Relaxed surfaces of CoCMn4Sb4 (I4/m)

Miller indices refer to the conventional cell with roughly a = 9.9 Å, c = 3.9 Å. A slab's termination, or an adsorbate's site, needn't be the most stable one. Unless it was free, the lattice is the bulk crystal's, which may come from another functional.

A (110) slab (2 C, 2 Co, 8 Mn and 8 Sb atoms, net moment 29.3 μB), relaxed in r2SCAN:
20
Lattice="3.9188 0 0 1.9594 6.9925 0 0 0 26.1933" pbc="T T F"
Sb 1.959 5.656 7.103
Mn 1.96 0.511 7.69
Sb 3.92 2.414 8.04
Mn 3.919 5.016 9.025
Co 1.96 6.907 9.636
C 3.92 6.957 9.582
Mn 1.96 1.908 10.099
Sb 1.96 4.498 11.039
Mn 3.919 6.412 11.515
Sb 3.92 1.394 12.04
Sb 3.918 5.599 14.153
Mn 3.918 0.581 14.678
Sb 1.959 2.494 15.154
Mn 1.958 5.085 16.094
C 3.918 0.036 16.611
Co 1.959 0.086 16.557
Mn 3.918 1.977 17.168
Sb 3.917 4.578 18.153
Mn 1.959 6.481 18.504
Sb 1.96 1.337 19.09

A (001) slab (6 C, 6 Co, 24 Mn and 24 Sb atoms, net moment 89.4 μB), relaxed in r2SCAN:
60
Lattice="9.8889 0 0 0 9.8889 0 0 0 24.077" pbc="T T F"
Sb 2.485 0.818 7.04
Sb 9.071 2.485 7.04
C 4.944 4.944 7.04
Sb 0.818 7.404 7.04
Sb 7.404 9.071 7.04
Co 0 0 7.225
Mn 3.892 3.232 7.369
Mn 6.657 3.892 7.369
Mn 3.232 5.997 7.369
Mn 5.997 6.657 7.369
Mn 8.091 0.917 9.035
Mn 0.917 1.798 9.035
Mn 8.972 8.091 9.035
Mn 1.798 8.972 9.035
C 0 0 9.125
Sb 5.615 2.061 9.107
Sb 2.061 4.274 9.107
Co 4.944 4.944 9.124
Sb 7.828 5.615 9.107
Sb 4.274 7.828 9.107
Sb 2.739 0.721 11.033
Sb 9.168 2.739 11.033
Sb 0.721 7.149 11.033
Sb 7.149 9.168 11.033
Co 0 0 11.075
Mn 3.925 3.211 11.065
Mn 6.678 3.925 11.065
C 4.944 4.944 11.059
Mn 3.211 5.964 11.065
Mn 5.964 6.678 11.065
C 0 0 13.017
Mn 8.155 1.019 13.012
Mn 1.019 1.734 13.012
Sb 5.665 2.205 13.044
Sb 2.205 4.224 13.044
Co 4.944 4.944 13.002
Sb 7.684 5.665 13.044
Sb 4.224 7.684 13.044
Mn 8.87 8.155 13.012
Mn 1.734 8.87 13.012
Co 0 0 14.953
Sb 2.884 0.671 14.97
Sb 9.218 2.884 14.97
Mn 4.028 3.147 15.042
Mn 6.742 4.028 15.042
C 4.944 4.944 14.952
Mn 3.147 5.861 15.042
Mn 5.861 6.742 15.042
Sb 0.671 7.005 14.97
Sb 7.005 9.218 14.97
Mn 8.176 1.052 16.708
Mn 1.052 1.713 16.708
Mn 8.837 8.176 16.708
Mn 1.713 8.837 16.708
Co 4.944 4.944 16.852
C 0 0 17.037
Sb 5.763 2.46 17.037
Sb 2.46 4.126 17.037
Sb 7.429 5.763 17.037
Sb 4.126 7.429 17.037

A (120) slab (5 C, 5 Co, 20 Mn and 20 Sb atoms, net moment 74 μB), relaxed in r2SCAN:
50
Lattice="3.9188 0 0 0 22.1123 0 0 0 28.7112" pbc="T T F"
Sb 0 21.686 7.138
Mn 1.959 1.195 8.284
Mn 1.959 20.556 8.746
Sb 0 2.864 9.271
Sb 1.959 6.25 9.397
C 1.959 0.058 9.908
Co 0 0.025 9.989
Sb 0 19.363 10.301
Mn 0 7.799 10.559
Mn 0 5.027 11.014
Mn 1.959 1.713 11.055
Sb 1.959 9.475 11.48
Mn 1.959 20.969 11.539
Sb 0 12.78 11.59
Co 1.959 6.611 12.204
C 0 6.687 12.18
Sb 0 0.563 12.699
Sb 1.959 3.884 12.741
Mn 1.959 14.364 12.692
Mn 0 8.356 13.307
Mn 1.959 11.579 13.259
Sb 0 16.056 13.602
Sb 1.959 19.313 13.739
Mn 0 5.532 13.823
Co 0 13.267 14.356
C 1.959 13.267 14.356
Mn 0 21.002 14.888
Sb 1.959 7.222 14.972
Sb 0 10.479 15.109
Mn 0 18.179 15.405
Mn 1.959 14.956 15.452
Sb 1.959 0.538 15.97
Sb 0 3.859 16.012
Mn 1.959 12.171 16.019
C 0 19.848 16.531
Co 1.959 19.924 16.508
Sb 0 13.755 17.122
Mn 1.959 5.565 17.172
Sb 1.959 17.06 17.231
Mn 1.959 2.709 17.656
Mn 0 21.508 17.697
Mn 0 18.736 18.152
Sb 0 7.172 18.411
Co 0 4.398 18.722
C 1.959 4.364 18.803
Sb 1.959 20.285 19.314
Sb 0 1.559 19.44
Mn 1.959 5.978 19.966
Mn 1.959 3.228 20.427
Sb 0 4.849 21.574

A (210) slab (5 C, 5 Co, 20 Mn and 20 Sb atoms, net moment 73.7 μB), relaxed in r2SCAN:
50
Lattice="3.9188 0 0 0 22.1123 0 0 0 27.4352" pbc="T T F"
Sb 0 15.03 7.149
Sb 0 11.126 7.326
Mn 1.959 13.072 7.285
Mn 1.959 15.154 9.129
Sb 1.959 8.382 9.314
Co 0 13.091 9.294
C 1.959 13.173 9.27
Mn 1.959 11.146 9.363
Sb 1.959 4.557 9.642
Mn 0 6.484 9.617
Sb 0 15.437 11.049
Mn 1.959 13.324 11.276
Mn 0 8.585 11.432
Sb 0 11.34 11.425
Sb 0 1.827 11.497
C 0 6.587 11.588
Co 1.959 6.559 11.639
Mn 0 4.583 11.682
Mn 1.959 22.03 11.729
Sb 0 20.096 11.755
Sb 1.959 8.746 13.408
Mn 1.959 1.999 13.627
Mn 0 6.698 13.601
Co 0 0 13.718
C 1.959 0 13.718
Sb 1.959 4.73 13.749
Sb 1.959 17.382 13.686
Mn 0 15.414 13.834
Mn 1.959 20.113 13.808
Sb 1.959 13.366 14.027
Mn 1.959 0.083 15.706
Sb 0 2.016 15.68
C 0 15.526 15.847
Co 1.959 15.553 15.796
Mn 0 17.53 15.753
Sb 0 20.285 15.938
Sb 0 10.772 16.011
Mn 0 13.527 16.003
Mn 1.959 8.788 16.159
Sb 0 6.676 16.387
Mn 0 15.628 17.818
Sb 1.959 17.555 17.793
Co 0 9.021 18.141
Mn 1.959 10.966 18.072
Sb 1.959 13.731 18.121
C 1.959 8.94 18.165
Mn 1.959 6.958 18.307
Sb 0 10.986 20.109
Mn 1.959 9.04 20.151
Sb 0 7.082 20.286

A (130) slab (4 C, 4 Co, 16 Mn and 16 Sb atoms, net moment 59.1 μB), relaxed in r2SCAN:
40
Lattice="3.9188 0 0 1.9594 15.6357 0 0 0 29.3611" pbc="T T F"
Sb 1.959 15.528 7.19
Mn 1.959 1.349 8.538
Mn 3.919 14.196 8.635
Sb 3.919 2.874 9.737
C 1.959 0.008 9.997
Sb 1.959 12.81 10.022
Co 1.959 15.601 10.079
Sb 1.959 6.238 10.292
Mn 1.959 1.498 11.353
Mn 3.919 14.242 11.459
Mn 3.919 7.62 11.65
Mn 3.919 4.81 11.73
Sb 3.919 0.146 12.836
Sb 1.959 9.163 12.792
Co 1.959 6.217 13.114
C 3.919 6.303 13.109
Sb 1.959 3.446 13.288
Sb 3.919 12.316 13.421
Mn 3.919 7.805 14.447
Mn 3.919 4.935 14.579
Mn 1.959 13.828 14.782
Mn 1.959 10.958 14.914
Sb 1.959 6.447 15.94
Sb 3.919 15.317 16.073
Co 3.919 12.546 16.247
C 1.959 12.46 16.253
Sb 3.919 2.981 16.525
Sb 3.919 9.599 16.569
Mn 1.959 13.953 17.631
Mn 1.959 11.143 17.711
Mn 1.959 4.52 17.902
Mn 1.959 1.63 18.008
Sb 3.919 12.525 19.069
Co 3.919 3.162 19.282
Sb 3.919 5.953 19.339
C 1.959 3.119 19.364
Sb 3.919 0.253 19.624
Mn 1.959 4.567 20.726
Mn 1.959 1.778 20.823
Sb 3.919 3.235 22.171

A (150) slab (6 C, 6 Co, 24 Mn and 24 Sb atoms, net moment 88.7 μB), relaxed in r2SCAN:
60
Lattice="3.9188 0 0 1.9594 25.2119 0 0 0 29.6816" pbc="T T F"
Sb 3.919 0.187 7.196
Mn 3.919 23.912 8.48
Mn 1.959 1.478 8.704
Sb 1.959 15.839 9.158
Sb 1.959 22.375 9.694
C 3.919 25.19 9.999
Sb 3.919 2.855 10.067
Co 1.959 25.144 10.078
Mn 3.919 14.333 10.42
Mn 3.919 17.095 10.687
Sb 1.959 6.117 11.023
Mn 3.919 23.631 11.288
Mn 1.959 1.301 11.517
Sb 1.959 12.772 11.59
Co 1.959 15.521 12.044
C 3.919 15.592 11.968
Sb 1.959 18.448 12.048
Mn 3.919 4.524 12.284
Mn 3.919 7.325 12.535
Sb 1.959 24.993 12.835
Sb 3.919 21.5 13.023
Mn 3.919 13.998 13.215
Mn 3.919 16.885 13.521
Sb 1.959 2.988 13.677
Co 1.959 5.763 13.827
C 3.919 5.838 13.824
Sb 1.959 8.721 13.856
Mn 1.959 19.985 14.35
Mn 1.959 22.839 14.555
Sb 1.959 15.324 14.798
Sb 3.919 11.828 14.883
Mn 3.919 4.312 15.127
Mn 3.919 7.167 15.331
Sb 3.919 18.43 15.826
C 1.959 21.313 15.858
Co 3.919 21.389 15.854
Sb 3.919 24.163 16.004
Mn 1.959 10.266 16.16
Mn 1.959 13.153 16.466
Sb 1.959 5.652 16.658
Sb 3.919 2.158 16.846
Mn 1.959 19.827 17.146
Mn 1.959 22.627 17.397
Sb 3.919 8.704 17.634
Co 3.919 11.63 17.637
C 1.959 11.559 17.714
Sb 3.919 14.38 18.091
Mn 1.959 0.639 18.164
Mn 1.959 3.521 18.394
Sb 3.919 21.035 18.658
Mn 1.959 10.056 18.995
Mn 1.959 12.819 19.262
Co 3.919 2.007 19.604
Sb 1.959 24.297 19.615
C 1.959 1.961 19.683
Sb 3.919 4.776 19.987
Sb 3.919 11.312 20.524
Mn 1.959 0.461 20.977
Mn 1.959 3.239 21.202
Sb 3.919 1.752 22.486

A (310) slab (4 C, 4 Co, 16 Mn and 16 Sb atoms, net moment 58.9 μB), relaxed in r2SCAN:
40
Lattice="3.9188 0 0 1.9594 15.6357 0 0 0 28.4588" pbc="T T F"
Sb 1.959 7.797 7.193
Mn 3.919 5.874 7.582
Sb 1.959 3.947 7.874
Mn 3.919 8.175 9.141
C 3.919 6.23 9.536
Co 1.959 6.147 9.572
Mn 3.919 4.229 9.89
Sb 3.919 1.481 10.213
Mn 3.919 15.269 10.76
Sb 1.959 8.704 11.01
Sb 1.959 13.354 11.045
Mn 3.919 6.637 11.507
Sb 1.959 4.688 11.91
Mn 1.959 1.96 12.284
C 1.959 0.002 12.701
Co 1.959 15.613 12.754
Mn 3.919 13.669 13.055
Sb 3.919 10.95 13.376
Mn 1.959 9.008 13.776
Sb 3.919 2.38 14.224
Sb 3.919 7.002 14.235
Mn 1.959 0.374 14.683
Sb 1.959 14.067 15.083
Mn 1.959 11.349 15.404
Co 3.919 9.404 15.705
C 1.959 9.379 15.758
Mn 1.959 7.422 16.175
Sb 1.959 4.694 16.549
Mn 3.919 2.745 16.952
Sb 1.959 0.677 17.448
Sb 3.919 11.663 17.414
Mn 1.959 9.748 17.699
Sb 3.919 7.9 18.245
Mn 3.919 5.152 18.568
Co 1.959 3.234 18.886
C 3.919 3.152 18.923
Mn 3.919 1.206 19.318
Sb 1.959 5.435 20.585
Mn 3.919 3.508 20.877
Sb 1.959 1.584 21.266

A (510) slab (6 C, 6 Co, 24 Mn and 24 Sb atoms, net moment 88.6 μB), relaxed in r2SCAN:
60
Lattice="3.9188 0 0 1.9594 25.2119 0 0 0 29.1221" pbc="T T F"
Sb 1.959 16.772 7.226
Mn 3.919 14.909 7.842
Sb 1.959 13.036 8.357
Mn 3.919 17.382 9.113
Sb 3.919 1.297 9.164
C 3.919 15.497 9.738
Co 1.959 15.427 9.785
Mn 3.919 24.64 9.774
Mn 3.919 13.554 10.331
Sb 1.959 22.763 10.277
Sb 3.919 10.855 10.947
Sb 1.959 18.136 10.901
Mn 1.959 1.901 11.048
Mn 3.919 16.143 11.645
C 1.959 0.026 11.674
Mn 1.959 9.087 11.714
Co 1.959 25.147 11.718
Sb 3.919 7.218 12.232
Mn 3.919 23.298 12.25
Sb 1.959 14.259 12.279
Sb 3.919 2.652 12.819
Mn 1.959 11.585 12.94
Sb 3.919 20.663 12.969
Mn 1.959 0.649 13.596
C 1.959 9.696 13.594
Mn 1.959 18.786 13.607
Co 3.919 9.664 13.654
Mn 1.959 7.781 14.185
Sb 1.959 23.952 14.21
Sb 3.919 16.857 14.303
Sb 3.919 12.234 14.819
Sb 1.959 5.139 14.912
Mn 1.959 21.31 14.937
Mn 3.919 3.23 15.526
Mn 1.959 10.305 15.515
C 1.959 19.395 15.528
Co 3.919 19.426 15.468
Sb 3.919 8.427 16.153
Mn 1.959 17.506 16.182
Sb 1.959 1.226 16.303
Sb 1.959 14.832 16.843
Mn 3.919 5.793 16.872
Sb 3.919 21.873 16.89
Co 1.959 3.944 17.404
C 3.919 3.852 17.448
Mn 1.959 20.004 17.408
Mn 3.919 12.947 17.477
Mn 3.919 1.978 18.074
Sb 1.959 10.955 18.221
Sb 3.919 18.236 18.175
Sb 1.959 6.328 18.845
Mn 3.919 15.536 18.791
Mn 3.919 4.45 19.348
Co 1.959 13.664 19.337
C 3.919 13.594 19.384
Sb 1.959 2.582 19.958
Mn 3.919 11.709 20.009
Sb 1.959 16.055 20.765
Mn 3.919 14.181 21.28
Sb 1.959 12.318 21.896

A (101) slab (3 C, 3 Co, 12 Mn and 12 Sb atoms, net moment 45.2 μB), relaxed in r2SCAN with the first 10 atoms held:
30
Lattice="7.2619 0 0 0.5287 7.2426 0 0 0 24.4532" pbc="T T F"
Sb 3.835 0.591 10.783
Co 6.733 6.26 11.046
Sb 1.84 4.685 11.309
Sb 0.34 1.29 12.065
Mn 4.346 5.391 12.226
Mn 6.716 3.868 12.503
C 6.204 5.768 12.868
Mn 5.164 0.426 13.232
Mn 0.801 6.145 13.509
Sb 4.278 3.003 13.67
Sb 5.283 1.259 7.03
Sb 2.761 5.958 7.556
Co 0.589 7.22 7.676
Sb 1.21 2.095 8.234
Mn 5.273 6.348 8.584
Mn 0.597 4.709 8.867
C 7.178 6.617 9.212
Mn 6.167 1.399 9.626
Mn 1.873 7.138 9.92
Sb 5.346 3.968 9.955
Sb 3.274 6.818 14.447
Co 5.633 5.234 14.659
Sb 0.804 3.64 15.047
Sb 6.645 0.422 15.759
Mn 3.331 4.368 15.901
Mn 5.602 2.95 16.154
C 5.137 4.852 16.64
Mn 4.715 6.828 16.667
Mn 7.028 5.264 16.892
Sb 3.368 2.043 17.367

A (100) slab (3 C, 3 Co, 12 Mn and 12 Sb atoms, net moment 44.2 μB), relaxed in r2SCAN:
30
Lattice="3.9188 0 0 0 9.8889 0 0 0 29.7013" pbc="T T F"
Sb 0 0.788 7.203
Mn 1.959 8.962 8.16
Mn 1.959 1.749 8.937
Sb 0 7.214 9.036
C 1.959 0.022 9.911
Co 0 9.842 9.968
Sb 0 2.83 10.548
Mn 1.959 8.121 10.854
Mn 1.959 1.014 11.662
Sb 1.959 5.671 12.087
Sb 0 9.15 12.639
Mn 0 3.957 13.099
Mn 0 6.677 13.869
Sb 1.959 2.184 14.148
C 0 4.944 14.851
Co 1.959 4.944 14.851
Sb 1.959 7.705 15.554
Mn 0 3.212 15.833
Mn 0 5.932 16.603
Sb 0 0.739 17.062
Sb 1.959 4.218 17.614
Mn 1.959 8.875 18.039
Mn 1.959 1.768 18.847
Sb 0 7.058 19.153
Co 0 0.047 19.733
C 1.959 9.867 19.79
Sb 0 2.675 20.665
Mn 1.959 8.14 20.764
Mn 1.959 0.927 21.542
Sb 0 9.101 22.499

A (301) slab (5 C, 5 Co, 20 Mn and 20 Sb atoms, net moment 73.9 μB), relaxed in r2SCAN with the first 19 atoms held:
50
Lattice="9.135 0 0 3.7825 8.3151 0 0 0 26.8224" pbc="T T F"
Sb 5.991 7.146 11.639
Mn 8.728 7.688 11.681
Sb 11.507 8.255 11.779
Mn 5.136 4.482 12.115
Co 7.874 5.069 12.185
Mn 10.612 5.655 12.256
Sb 4.241 1.882 12.591
Mn 7.02 2.449 12.69
Sb 9.758 2.991 12.731
C 6.613 4.257 13.446
Sb 3.469 5.523 14.162
Mn 6.207 6.065 14.203
Sb 8.985 6.632 14.302
Mn 2.615 2.859 14.637
Co 5.353 3.445 14.708
Mn 8.09 4.032 14.778
Sb 1.72 0.259 15.113
Mn 4.498 0.826 15.212
Sb 7.236 1.368 15.254
Sb 9.483 5.01 7.529
Sb 5.596 6.135 7.618
Mn 2.922 5.7 7.783
Co 4.06 8.107 7.818
Sb 9.833 2.17 8.309
C 11.594 7.471 8.388
Sb 4.952 0.341 9.032
Mn 2.358 0.138 9.054
Mn 7.528 0.918 9.184
Mn 7.711 6.014 9.467
Co 10.443 6.638 9.709
Mn 3.897 6.981 9.983
Sb 6.739 3.443 10.073
Mn 9.487 4.021 10.23
Sb 3.119 4.388 10.182
C 9.111 5.861 10.901
C 4.106 2.67 15.989
Sb 10.088 4.027 16.713
Mn 3.714 4.516 16.674
Sb 6.488 5.03 16.833
Mn 9.3 1.384 16.972
Co 2.772 1.851 17.13
Mn 5.502 2.49 17.428
Mn 10.849 8.195 17.619
Mn 5.718 7.594 17.732
Sb 8.269 8.213 17.945
C 1.454 0.996 18.369
Sb 3.497 6.455 18.655
Sb 7.649 2.104 19.095
Mn 10.267 2.695 19.116
Sb 3.696 3.521 19.286

A (321) slab (5 C, 5 Co, 20 Mn and 20 Sb atoms, net moment 72.5 μB), relaxed in r2SCAN with the first 18 atoms held:
50
Lattice="7.2619 0 0 -2.6434 11.7426 0 0 0 25.0115" pbc="T T F"
Mn 5.164 5.581 10.618
Sb 3.221 9.963 10.627
Co 6.204 3.031 11.13
Mn -0.017 0.482 11.642
Sb -0.717 7.843 11.634
Sb 2.778 6.394 11.816
Mn 0.272 5.282 12.137
C 5.676 4.547 12.254
Mn 3.818 3.813 12.371
Sb 1.312 2.7 12.692
Sb 4.807 1.252 12.874
Mn 4.107 8.613 12.865
Co 5.147 6.063 13.377
Mn 6.187 3.513 13.889
Sb -1.774 10.874 13.881
Sb 1.721 9.425 14.063
Mn -0.785 8.313 14.384
C 4.618 7.579 14.501
Sb 1.192 1.759 7.166
Sb 4.956 0.273 7.358
Sb 0.829 8.75 7.494
Mn -0.372 11.132 7.674
C -2.055 10.267 7.78
Mn 3.413 9.573 7.926
Mn 6.169 2.458 8.365
Sb 4.484 7.059 8.354
Co -2.599 11.718 8.992
Mn -0.246 7.026 9.069
Sb 0.351 4.568 9.323
Mn -1.558 9.328 9.41
Sb 3.842 3.361 9.501
Mn 1.377 2.167 9.88
C 6.702 1.504 10.031
Mn 4.837 0.755 10.103
Sb -0.264 11.398 10.511
Mn 2.713 6.88 14.611
Mn 3.145 11.517 14.892
Sb 0.231 5.744 15.029
Sb 3.767 4.45 15.187
Co 4.019 9.125 15.599
Mn 4.152 1.881 15.661
Sb -0.326 2.107 16.231
Mn 5.127 6.624 16.158
Mn -1.912 11.26 16.631
Mn 1.664 9.781 16.831
C 3.483 10.535 16.78
Co 5.391 0.38 17.164
Sb -0.9 8.781 17.183
Sb 2.772 7.365 17.298
Sb 2.984 0.424 17.707
